Relaxed point defects in Pd3Sn4 (C2/m)

Each is one defect in a periodic cell, named by the atoms that it adds and removes. Nearby atoms may have rearranged, and its site needn't be the most stable one. Unless it was free, the lattice is the bulk crystal's, which may come from another functional.

One interstitial B atom (BPd30Sn40), relaxed in r2SCAN with the lattice free:
71
Lattice="-2.7778 0 10.7844 -4.966 10.5822 -5.4006 -25.4197 21.1644 -0.0339" pbc="T T T"
Sn -13.781 16.926 -4.426
Sn -4.54 8.482 -3.668
Pd -8.898 12.696 -3.653
Sn -10.861 14.802 -3.663
Pd -2.35 4.235 -1.786
Pd -8.675 10.585 -1.76
Sn -13.153 14.801 -1.77
Pd -15.055 16.89 -1.788
Pd -21.379 23.278 -1.791
Sn -6.794 8.46 -1.743
Sn -19.495 21.167 -1.749
Sn -22.94 21.15 -1.068
Sn -3.882 6.344 -1.012
Sn -10.281 12.696 -1.032
Sn -16.591 19.048 -1.029
Pd -25.421 25.488 -0.132
Pd -6.343 6.333 -0.013
Pd -12.74 12.696 -0.03
Pd -19.053 19.06 -0.03
Pd -6.421 10.51 0.081
Sn -8.893 10.563 0.988
Sn -15.171 16.928 0.994
Sn -21.524 19.049 0.958
Sn -27.852 25.418 0.952
Sn -15.162 12.696 1.056
Sn -24.92 23.278 1.237
Pd -10.419 8.428 1.733
Sn -12.297 10.582 1.719
Pd -10.434 12.696 1.72
Pd -16.747 14.817 1.72
Sn -12.297 14.811 1.719
Sn -18.627 16.978 1.737
Pd -23.059 21.184 1.699
Pd -29.44 27.508 1.709
Sn -5.917 8.414 1.753
B -24.983 23.278 3.467
Pd -3.709 4.225 3.64
Sn -8.209 8.405 3.602
Pd -10.094 10.575 3.597
Pd -16.412 16.93 3.606
Sn -20.919 16.987 3.585
Pd -22.799 19.084 3.596
Sn -20.897 21.174 3.614
Sn -14.529 14.808 3.652
Pd -22.819 23.278 3.679
Sn -27.306 23.278 3.784
Sn -17.974 14.824 4.333
Sn -5.287 6.35 4.373
Sn -11.618 12.696 4.377
Sn -17.997 19.042 4.356
Sn -24.419 21.123 4.378
Pd -7.745 10.487 5.286
Pd -7.756 6.325 5.377
Pd -14.072 12.696 5.388
Pd -20.466 19.067 5.36
Pd -26.875 25.465 5.448
Sn -10.176 10.557 6.37
Sn -16.541 12.696 6.35
Sn -22.914 19.047 6.377
Sn -29.346 25.412 6.355
Pd -11.765 8.466 7.127
Sn -13.639 10.59 7.122
Pd -18.093 14.791 7.099
Sn -20.027 16.911 7.1
Pd -24.491 21.158 7.104
Sn -26.373 23.278 7.123
Pd -30.873 27.546 7.1
Sn -28.676 23.278 8.934
Sn -22.281 16.933 9.024
Pd -24.156 19.045 8.989
Sn -19.453 14.852 9.779
